Relaxed structures from a DFT study of Pd on Ru's site at the coherent twin boundary on (111) in Ru (Fm-3m)

They can include metastable forms and reference structures, such as a clean host or a free molecule. Learned potentials proposed many of the starting structures, and made any amorphous part.

A guest at one site (PdRu191), relaxed in r2SCAN:
192
Lattice="8.0305 -4.6364 0 0 9.2729 0 0 0 34.8831" pbc="T T T"
Ru 4.015 -2.318 0.041
Ru 6.674 -2.287 0.041
Pd 0 0 0.041
Ru 2.713 0 0.041
Ru 5.354 0 0.041
Ru 1.356 2.349 0.041
Ru 4.015 2.318 0.041
Ru 6.674 2.287 0.041
Ru 0 4.636 0.041
Ru 2.677 4.636 0.041
Ru 5.318 4.636 0.041
Ru 1.356 6.924 0.041
Ru 5.362 -3.096 2.225
Ru 4.012 -0.772 2.237
Ru 6.693 -0.776 2.237
Ru 2.669 1.541 2.225
Ru 5.356 1.548 2.237
Ru 1.337 3.86 2.237
Ru 4.019 3.864 2.237
Ru 0 6.191 2.225
Ru 2.675 6.185 2.237
Ru 1.358 -0.784 2.262
Ru 0 1.568 2.262
Ru 6.673 3.853 2.262
Ru 6.693 -3.864 4.399
Ru 2.673 -1.543 4.39
Ru 5.351 -1.543 4.403
Ru 1.338 0.772 4.399
Ru 4.019 0.774 4.403
Ru 6.691 0.769 4.403
Ru 0 3.087 4.39
Ru 2.68 3.094 4.403
Ru 5.357 3.093 4.39
Ru 1.339 5.405 4.403
Ru 4.011 5.41 4.403
Ru 0 7.728 4.399
Ru 4.022 -2.322 6.632
Ru 6.691 -2.319 6.628
Ru 0 0 6.628
Ru 2.677 0.001 6.628
Ru 5.354 0 6.62
Ru 1.34 2.318 6.628
Ru 4.009 2.314 6.632
Ru 6.693 2.317 6.628
Ru 0 4.644 6.632
Ru 2.677 4.636 6.62
Ru 5.354 4.638 6.628
Ru 1.337 6.954 6.628
Ru 5.354 -3.091 8.762
Ru 1.338 -0.773 8.764
Ru 4.016 -0.773 8.765
Ru 6.692 -0.772 8.765
Ru 0 1.546 8.764
Ru 2.677 1.545 8.762
Ru 5.353 1.545 8.765
Ru 1.338 3.864 8.765
Ru 4.015 3.864 8.765
Ru 6.692 3.864 8.764
Ru 0 6.182 8.762
Ru 2.677 6.182 8.765
Ru 4.015 -2.318 10.901
Ru 6.693 -2.317 10.901
Ru 0 0 10.9
Ru 2.677 -0.001 10.901
Ru 5.354 0 10.9
Ru 1.338 2.319 10.901
Ru 4.016 2.319 10.901
Ru 6.691 2.318 10.901
Ru 0 4.636 10.901
Ru 2.677 4.636 10.9
Ru 5.353 4.635 10.901
Ru 1.339 6.955 10.901
Ru 6.692 -3.863 13.127
Ru 2.677 -1.545 13.125
Ru 5.354 -1.546 13.127
Ru 1.339 0.773 13.127
Ru 4.015 0.773 13.127
Ru 6.693 0.773 13.127
Ru 0 3.091 13.125
Ru 2.677 3.091 13.127
Ru 5.354 3.091 13.125
Ru 1.338 5.409 13.127
Ru 4.016 5.409 13.127
Ru 0 7.727 13.127
Ru 5.354 -3.091 15.291
Ru 1.338 -0.773 15.292
Ru 4.015 -0.773 15.292
Ru 6.692 -0.773 15.292
Ru 0 1.545 15.292
Ru 2.677 1.545 15.291
Ru 5.354 1.545 15.292
Ru 1.338 3.864 15.292
Ru 4.015 3.864 15.292
Ru 6.692 3.864 15.292
Ru 0 6.182 15.291
Ru 2.677 6.182 15.292
Ru 4.015 -2.318 17.482
Ru 6.692 -2.318 17.482
Ru 0 0 17.482
Ru 2.677 0 17.482
Ru 5.354 0 17.482
Ru 1.338 2.318 17.482
Ru 4.015 2.318 17.482
Ru 6.692 2.318 17.482
Ru 0 4.636 17.482
Ru 2.677 4.636 17.482
Ru 5.354 4.636 17.482
Ru 1.338 6.955 17.482
Ru 6.692 -3.864 19.673
Ru 2.677 -1.545 19.673
Ru 5.354 -1.545 19.673
Ru 1.338 0.773 19.673
Ru 4.015 0.773 19.673
Ru 6.692 0.773 19.673
Ru 0 3.091 19.673
Ru 2.677 3.091 19.673
Ru 5.354 3.091 19.673
Ru 1.338 5.409 19.673
Ru 4.015 5.409 19.673
Ru 0 7.728 19.673
Ru 5.354 -3.091 21.839
Ru 1.339 -0.773 21.838
Ru 4.015 -0.773 21.838
Ru 6.693 -0.773 21.838
Ru 0 1.546 21.838
Ru 2.677 1.545 21.839
Ru 5.354 1.546 21.838
Ru 1.338 3.864 21.838
Ru 4.016 3.863 21.838
Ru 6.692 3.863 21.838
Ru 0 6.182 21.839
Ru 2.677 6.182 21.838
Ru 4.016 -2.319 24.064
Ru 6.691 -2.318 24.064
Ru 0 0 24.064
Ru 2.677 0.001 24.064
Ru 5.354 0 24.065
Ru 1.339 2.318 24.064
Ru 4.015 2.318 24.064
Ru 6.693 2.317 24.064
Ru 0 4.637 24.064
Ru 2.677 4.636 24.065
Ru 5.353 4.637 24.064
Ru 1.338 6.954 24.064
Ru 6.692 -3.864 26.201
Ru 2.677 -1.545 26.202
Ru 5.353 -1.545 26.2
Ru 1.338 0.773 26.201
Ru 4.016 0.773 26.2
Ru 6.692 0.772 26.2
Ru 0 3.091 26.202
Ru 2.677 3.091 26.2
Ru 5.354 3.091 26.202
Ru 1.338 5.409 26.2
Ru 4.015 5.409 26.2
Ru 0 7.727 26.201
Ru 4.009 -2.314 28.332
Ru 6.693 -2.317 28.337
Ru 0 0 28.337
Ru 2.677 -0.001 28.337
Ru 5.354 0 28.345
Ru 1.337 2.319 28.337
Ru 4.022 2.322 28.332
Ru 6.691 2.319 28.337
Ru 0 4.629 28.332
Ru 2.677 4.636 28.345
Ru 5.354 4.635 28.337
Ru 1.34 6.955 28.337
Ru 5.357 -3.093 30.575
Ru 1.338 -0.772 30.565
Ru 4.019 -0.774 30.561
Ru 6.691 -0.769 30.561
Ru 0 1.545 30.565
Ru 2.673 1.543 30.575
Ru 5.351 1.543 30.561
Ru 1.339 3.868 30.561
Ru 4.011 3.862 30.561
Ru 6.693 3.864 30.565
Ru 0 6.186 30.575
Ru 2.68 6.179 30.561
Ru 6.673 -3.853 32.703
Ru 2.669 -1.541 32.74
Ru 5.356 -1.548 32.728
Ru 1.358 0.784 32.703
Ru 4.012 0.772 32.728
Ru 6.693 0.776 32.728
Ru 0 3.082 32.74
Ru 2.675 3.088 32.728
Ru 5.362 3.096 32.74
Ru 1.337 5.412 32.728
Ru 4.019 5.409 32.728
Ru 0 7.705 32.703
